Relaxed point defects in SeLiAsCa2 (P63/mmc)

Each is one defect in a periodic cell, named by the atoms that it adds and removes. Nearby atoms may have rearranged, and its site needn't be the most stable one. Unless it was free, the lattice is the bulk crystal's, which may come from another functional.

One Se vacancy (As14Ca28Li14Se13), relaxed in r2SCAN+rVV10:
69
Lattice="8.5603 7.4134 0 2.1401 -11.1201 0 0 0 -14.2754" pbc="T T T"
Ca 2.141 -8.659 -12.63
Ca 4.28 -4.942 -12.625
Ca 8.569 -4.937 -12.63
Ca 2.131 -1.231 -12.63
Ca 6.42 -1.235 -12.624
Ca 4.281 2.471 -12.624
Ca 8.56 2.47 -12.624
Li 4.283 -7.413 -10.708
As 2.141 -6.183 -10.713
As 6.424 -6.175 -10.713
Li 2.139 -3.709 -10.708
Li 6.419 -3.704 -10.708
As 4.275 -2.469 -10.713
As 8.56 -2.472 -10.716
Li 0 0 -10.747
Li 4.279 0.001 -10.708
Li 8.56 -0.002 -10.708
As 2.14 1.236 -10.716
As 6.42 1.236 -10.705
Li 6.422 3.707 -10.708
As 8.561 4.942 -10.716
Ca 2.14 -8.655 -8.795
Ca 4.28 -4.942 -8.792
Ca 8.566 -4.939 -8.795
Ca 2.135 -1.232 -8.795
Ca 6.417 -1.234 -8.789
Ca 4.283 2.473 -8.789
Ca 8.56 2.468 -8.789
Se 4.279 -7.415 -7.139
Se 2.139 -3.705 -7.139
Se 6.422 -3.707 -7.139
Se 0 0 -7.138
Se 4.278 0 -7.136
Se 8.561 -0.002 -7.136
Se 6.422 3.708 -7.136
Ca 2.14 -6.175 -5.486
Ca 6.417 -6.18 -5.486
Ca 4.283 -2.473 -5.486
Ca 8.566 -2.474 -5.481
Ca 2.135 1.233 -5.481
Ca 6.42 1.236 -5.483
Ca 8.56 4.949 -5.481
As 2.139 -8.649 -3.559
Li 4.279 -7.414 -3.567
As 4.28 -4.942 -3.57
As 8.561 -4.943 -3.559
Li 2.14 -3.705 -3.567
Li 6.422 -3.707 -3.567
As 2.14 -1.235 -3.559
As 6.425 -1.238 -3.563
Li 4.282 -0.002 -3.568
Li 8.562 0.002 -3.568
As 4.276 2.468 -3.563
As 8.56 2.476 -3.563
Li 6.417 3.707 -3.568
Li 0 0 -3.529
Ca 2.14 -6.177 -1.651
Ca 6.42 -6.178 -1.651
Ca 4.281 -2.472 -1.651
Ca 6.42 1.236 -1.65
Ca 8.569 -2.476 -1.646
Ca 2.131 1.23 -1.646
Ca 8.56 4.953 -1.646
Se 4.279 -7.416 0
Se 2.139 -3.704 0
Se 6.423 -3.707 0
Se 4.277 0 0
Se 8.562 -0.003 0
Se 6.422 3.709 0
